Relaxed structures from a DFT study of these cases:
- Ge in place of one Rh atom 0.5 Å below the Si-terminated MnP-type RhSi(011) surface; axes b < a < c
- Ge in place of one Rh atom 0.8 Å below the Si-terminated MnP-type RhSi(011) surface; axes b < a < c
- Ge in place of one Rh atom 3.3 Å below the Si-terminated MnP-type RhSi(011) surface; axes b < a < c

They can include metastable forms, forms that only their symmetry keeps from distorting, and reference structures, such as a clean host or a free molecule. Many lattices were held, and may come from another functional. Learned potentials proposed many of the starting structures, and made any amorphous part.

A slab (1 Ge, 31 Rh and 32 Si atoms), relaxed in rev-vdW-DF2 with the first 20 atoms held:
64
Lattice="9.0261 0 0 -2.1576 8.7645 0 0 0 23.6" pbc="T T F"
Si 0.008 1.305 5.5
Si 6.682 4.062 5.5
Si 3.442 5.688 5.5
Si 1.09 8.444 5.5
Rh -0.078 3.615 6.226
Rh 4.418 3.594 6.226
Rh -1.174 7.976 6.226
Rh 3.356 7.998 6.226
Rh 2.271 1.739 6.491
Rh 6.801 1.761 6.491
Rh 1.209 6.143 6.491
Rh 5.705 6.121 6.491
Si 4.537 1.292 7.217
Si 2.185 4.05 7.217
Si -1.054 5.675 7.217
Si 5.619 8.432 7.217
Si 1.077 0.468 8.293
Si 7.751 3.225 8.293
Si 4.511 4.85 8.293
Si 2.159 7.607 8.293
Rh -0.096 7.123 9.04
Rh 4.454 7.151 9.035
Rh 5.502 2.736 9.068
Rh 1.019 2.761 9.074
Rh 3.354 0.877 9.289
Rh 7.897 0.924 9.293
Rh 2.304 5.297 9.277
Rh 6.779 5.266 9.27
Si 5.642 0.439 9.991
Si 3.265 3.192 10.01
Si 0.032 4.822 9.995
Si 6.702 7.572 10.001
Si -0.177 2.374 11.13
Si 5.616 3.998 11.115
Si 3.267 6.74 11.087
Si 0.014 8.379 11.104
Rh 0.984 6.271 11.784
Rh 5.528 6.292 11.838
Rh 2.079 1.923 11.855
Rh 6.575 1.914 11.861
Rh 4.453 0.016 12.01
Rh 8.96 0.062 12.047
Rh 7.87 4.438 12.056
Rh 3.365 4.454 12.066
Si 4.344 2.336 12.786
Si -1.224 6.735 12.791
Si 4.549 8.354 12.81
Si 1.125 4.014 12.872
Si 6.969 3.089 13.947
Si 4.416 5.761 13.915
Si 1.265 7.395 13.937
Si 0.963 1.352 13.986
Rh 3.343 1.017 14.455
Rh 7.74 0.898 14.628
Rh 6.701 5.336 14.71
Rh 2.276 5.223 14.766
Rh -1.026 7.843 14.837
Rh 3.441 7.875 14.834
Rh 0.089 3.486 14.923
Si 5.481 1.483 15.288
Si 2.388 2.961 15.337
Si -0.009 5.788 15.392
Si 5.712 7.411 15.363
Ge 4.998 3.923 15.903

A slab (1 Ge, 31 Rh and 32 Si atoms), relaxed in rev-vdW-DF2 with the first 20 atoms held:
64
Lattice="9.0261 0 0 -2.1576 8.7645 0 0 0 23.6" pbc="T T F"
Si 0.008 1.305 5.5
Si 6.682 4.062 5.5
Si 3.442 5.688 5.5
Si 1.09 8.444 5.5
Rh -0.078 3.615 6.226
Rh 4.418 3.594 6.226
Rh -1.174 7.976 6.226
Rh 3.356 7.998 6.226
Rh 2.271 1.739 6.491
Rh 6.801 1.761 6.491
Rh 1.209 6.143 6.491
Rh 5.705 6.121 6.491
Si 4.537 1.292 7.217
Si 2.185 4.05 7.217
Si -1.054 5.675 7.217
Si 5.619 8.432 7.217
Si 1.077 0.468 8.293
Si 7.751 3.225 8.293
Si 4.511 4.85 8.293
Si 2.159 7.607 8.293
Rh 4.453 7.15 9.048
Rh 5.501 2.734 9.055
Rh 1.022 2.765 9.064
Rh -0.086 7.122 9.061
Rh 3.347 0.88 9.291
Rh 7.896 0.921 9.288
Rh 2.311 5.301 9.285
Rh 6.781 5.269 9.271
Si 5.632 0.429 9.984
Si 3.268 3.19 10.02
Si 0.048 4.831 9.979
Si 6.698 7.572 10.02
Si -0.172 2.36 11.107
Si 5.592 4.013 11.091
Si 3.274 6.737 11.116
Si 0.01 8.382 11.115
Rh 6.567 1.915 11.816
Rh 0.987 6.274 11.835
Rh 2.072 1.924 11.883
Rh 5.531 6.295 11.876
Rh 4.444 0.034 12.02
Rh 7.851 4.447 12.005
Rh 8.962 0.068 12.064
Rh 3.387 4.43 12.079
Si 4.351 2.336 12.786
Si 1.081 3.982 12.826
Si -1.243 6.732 12.809
Si 4.545 8.344 12.826
Si 6.986 3.09 13.815
Si 0.969 1.388 14.018
Si 4.418 5.662 14.006
Si 1.22 7.525 13.955
Rh 3.369 1.119 14.519
Rh 7.744 0.914 14.624
Rh 2.146 5.286 14.555
Rh 6.705 5.301 14.698
Rh -1.069 7.876 14.843
Rh 3.431 7.898 14.833
Rh 0.028 3.508 15.019
Si 2.418 3.106 15.259
Si 5.489 1.468 15.392
Si -0.002 5.862 15.383
Si 5.678 7.385 15.372
Ge 6.814 3.325 16.379

A slab (1 Ge, 31 Rh and 32 Si atoms), relaxed in rev-vdW-DF2 with the first 20 atoms held:
64
Lattice="9.0261 0 0 -2.1576 8.7645 0 0 0 23.6" pbc="T T F"
Si 0.008 1.305 5.5
Si 6.682 4.062 5.5
Si 3.442 5.688 5.5
Si 1.09 8.444 5.5
Rh -0.078 3.615 6.226
Rh 4.418 3.594 6.226
Rh -1.174 7.976 6.226
Rh 3.356 7.998 6.226
Rh 2.271 1.739 6.491
Rh 6.801 1.761 6.491
Rh 1.209 6.143 6.491
Rh 5.705 6.121 6.491
Si 4.537 1.292 7.217
Si 2.185 4.05 7.217
Si -1.054 5.675 7.217
Si 5.619 8.432 7.217
Si 1.077 0.468 8.293
Si 7.751 3.225 8.293
Si 4.511 4.85 8.293
Si 2.159 7.607 8.293
Rh -0.093 7.118 9.045
Rh 4.447 7.154 9.047
Rh 5.504 2.733 9.065
Rh 1.016 2.764 9.068
Rh 3.349 0.878 9.274
Rh 7.897 0.921 9.29
Rh 2.309 5.292 9.284
Rh 6.781 5.262 9.27
Si 5.633 0.448 10.006
Si 3.269 3.182 10
Si 0.028 4.819 9.991
Si 6.706 7.576 10.002
Si -0.182 2.368 11.124
Si 5.621 3.984 11.113
Si 3.244 6.745 11.098
Si 0.006 8.386 11.099
Rh 2.09 1.927 11.829
Rh 0.973 6.29 11.779
Rh 5.518 6.306 11.787
Rh 6.586 1.904 11.879
Rh 4.448 0.036 12.044
Rh 8.972 0.06 12.063
Rh 7.862 4.435 12.054
Rh 3.362 4.47 12.066
Si 4.343 2.358 12.804
Si 1.121 4.034 12.784
Si -1.261 6.703 12.819
Si 4.545 8.342 12.796
Si 4.411 5.767 13.906
Si 1.192 7.466 13.886
Si 0.925 1.442 13.96
Si 6.863 3.133 13.996
Rh 7.693 0.897 14.59
Rh 3.292 1.028 14.564
Rh 6.743 5.405 14.677
Rh 4.469 3.581 14.842
Rh 0.116 3.673 14.845
Rh -1.045 7.921 14.81
Rh 3.368 7.788 14.851
Si 5.492 1.429 15.312
Si 5.69 7.413 15.349
Si 2.269 3.002 15.395
Si -0.154 5.888 15.615
Ge 2.419 5.627 16.026

A slab (1 Ge, 31 Rh and 32 Si atoms), relaxed in rev-vdW-DF2 with the first 20 atoms held:
64
Lattice="9.0261 0 0 -2.1576 8.7645 0 0 0 23.6" pbc="T T F"
Si 0.008 1.305 5.5
Si 6.682 4.062 5.5
Si 3.442 5.688 5.5
Si 1.09 8.444 5.5
Rh -0.078 3.615 6.226
Rh 4.418 3.594 6.226
Rh -1.174 7.976 6.226
Rh 3.356 7.998 6.226
Rh 2.271 1.739 6.491
Rh 6.801 1.761 6.491
Rh 1.209 6.143 6.491
Rh 5.705 6.121 6.491
Si 4.537 1.292 7.217
Si 2.185 4.05 7.217
Si -1.054 5.675 7.217
Si 5.619 8.432 7.217
Si 1.077 0.468 8.293
Si 7.751 3.225 8.293
Si 4.511 4.85 8.293
Si 2.159 7.607 8.293
Rh 1.016 2.768 9.047
Rh -0.092 7.118 9.043
Rh 5.504 2.74 9.065
Rh 4.454 7.147 9.065
Rh 3.348 0.887 9.27
Rh 7.906 0.913 9.294
Rh 2.311 5.294 9.287
Rh 6.781 5.262 9.284
Si 5.634 0.446 9.987
Si 3.268 3.194 10.013
Si 0.035 4.812 9.974
Si 6.701 7.566 10.024
Si -0.164 2.367 11.115
Si 5.612 3.997 11.122
Si 3.271 6.74 11.114
Si 0.007 8.395 11.086
Rh 2.102 1.93 11.831
Rh 6.587 1.888 11.835
Rh 0.993 6.282 11.764
Rh 5.52 6.3 11.87
Rh 4.422 0.057 12.026
Rh 7.872 4.425 12.026
Rh 8.988 0.058 12.071
Rh 3.359 4.474 12.107
Si 4.352 2.345 12.783
Si 1.115 4.035 12.801
Si -1.228 6.708 12.79
Si 4.53 8.354 12.815
Si 1.299 7.424 13.811
Si 6.845 3.135 13.939
Si 0.966 1.439 13.953
Si 4.28 5.792 14.023
Rh 7.715 0.902 14.572
Rh 6.723 5.44 14.564
Rh 3.282 0.998 14.711
Rh 4.493 3.545 14.789
Rh 0.059 3.605 14.825
Rh -1.029 7.95 14.797
Rh 3.375 7.866 14.941
Si 5.564 1.495 15.34
Si 2.27 3.116 15.318
Si 5.701 7.421 15.36
Si -0.15 5.788 15.543
Ge 1.166 7.766 16.369

A slab (1 Ge, 31 Rh and 32 Si atoms), relaxed in rev-vdW-DF2 with the first 20 atoms held:
64
Lattice="9.0261 0 0 -2.1576 8.7645 0 0 0 23.6" pbc="T T F"
Si 0.008 1.305 5.5
Si 6.682 4.062 5.5
Si 3.442 5.688 5.5
Si 1.09 8.444 5.5
Rh -0.078 3.615 6.226
Rh 4.418 3.594 6.226
Rh -1.174 7.976 6.226
Rh 3.356 7.998 6.226
Rh 2.271 1.739 6.491
Rh 6.801 1.761 6.491
Rh 1.209 6.143 6.491
Rh 5.705 6.121 6.491
Si 4.537 1.292 7.217
Si 2.185 4.05 7.217
Si -1.054 5.675 7.217
Si 5.619 8.432 7.217
Si 1.077 0.468 8.293
Si 7.751 3.225 8.293
Si 4.511 4.85 8.293
Si 2.159 7.607 8.293
Rh 5.501 2.747 9.043
Rh 1.009 2.768 9.028
Rh -0.087 7.105 9.006
Rh 4.428 7.167 9.047
Rh 3.354 0.874 9.292
Rh 7.925 0.91 9.302
Rh 2.301 5.288 9.29
Rh 6.783 5.26 9.289
Si 5.673 0.486 9.983
Si 6.692 7.546 10.045
Si 3.266 3.168 10.057
Si 0.048 4.813 10.071
Si 5.782 3.871 11.144
Si 3.461 6.524 11.091
Si -0.013 8.225 11.055
Si 0.007 2.281 11.163
Rh 2.322 1.741 11.992
Rh 6.718 1.744 11.975
Rh 5.661 6.183 11.998
Rh 1.192 6.267 11.957
Rh 3.478 4.353 12.116
Rh -2.081 8.738 12.123
Ge 4.374 0 12.175
Rh -0.975 4.331 12.163
Si 1.258 3.872 12.933
Si -1.061 6.644 12.94
Si 4.573 2.454 12.994
Si 4.792 8.219 12.994
Si 1.178 1.192 14.096
Si 7.051 2.934 14.111
Si 4.607 5.564 14.135
Si 1.406 7.231 14.234
Rh 3.575 0.844 14.561
Rh 6.96 5.236 14.74
Rh 7.955 0.729 14.757
Rh 2.364 5.104 14.778
Rh 0.247 3.293 14.992
Rh -0.818 7.728 15.018
Rh 3.647 7.698 14.985
Rh 4.788 3.35 15.119
Si 5.766 1.244 15.489
Si 2.518 2.822 15.465
Si 0.131 5.585 15.547
Si 5.932 7.231 15.498

A slab (1 Ge, 31 Rh and 32 Si atoms), relaxed in rev-vdW-DF2 with the first 20 atoms held:
64
Lattice="9.0261 0 0 -2.1576 8.7645 0 0 0 23.6" pbc="T T F"
Si 0.008 1.305 5.5
Si 6.682 4.062 5.5
Si 3.442 5.688 5.5
Si 1.09 8.444 5.5
Rh -0.078 3.615 6.226
Rh 4.418 3.594 6.226
Rh -1.174 7.976 6.226
Rh 3.356 7.998 6.226
Rh 2.271 1.739 6.491
Rh 6.801 1.761 6.491
Rh 1.209 6.143 6.491
Rh 5.705 6.121 6.491
Si 4.537 1.292 7.217
Si 2.185 4.05 7.217
Si -1.054 5.675 7.217
Si 5.619 8.432 7.217
Si 1.077 0.468 8.293
Si 7.751 3.225 8.293
Si 4.511 4.85 8.293
Si 2.159 7.607 8.293
Rh 1.02 2.76 9.039
Rh -0.085 7.118 9.035
Rh 5.505 2.75 9.073
Rh 4.425 7.17 9.102
Rh 2.296 5.287 9.224
Rh 3.353 0.901 9.284
Rh 7.911 0.903 9.298
Rh 6.776 5.27 9.295
Si 0.03 4.779 9.967
Si 5.622 0.482 10.058
Si 3.267 3.212 10.084
Si 6.725 7.576 10.054
Si -0.089 2.321 11.128
Si 5.653 3.953 11.147
Si 3.342 6.52 11.079
Si 0.117 8.388 11.07
Rh 1.059 6.244 11.643
Rh 6.611 1.766 11.85
Rh 2.206 1.863 11.92
Rh 7.926 4.364 12.048
Rh 5.557 6.279 11.954
Rh 0.056 0.012 12.126
Rh 3.449 4.381 12.228
Si 4.443 2.19 12.823
Si -1.135 6.669 12.807
Si 1.173 3.994 12.9
Si 4.642 8.365 12.881
Ge 1.53 7.538 13.582
Si 1.067 1.394 14.02
Si 6.939 3.077 13.979
Si 4.469 5.749 14.09
Rh 6.827 5.405 14.59
Rh 7.839 0.868 14.668
Rh 3.382 0.968 14.734
Rh 4.638 3.459 14.846
Rh 2.24 5.298 14.832
Rh 0.113 3.463 14.923
Rh -0.898 7.896 14.871
Rh 3.54 7.852 15.037
Si 5.686 1.454 15.397
Si -0.015 5.75 15.426
Si 5.868 7.399 15.444
Si 2.382 3.025 15.484
Si 1.326 7.672 16.144
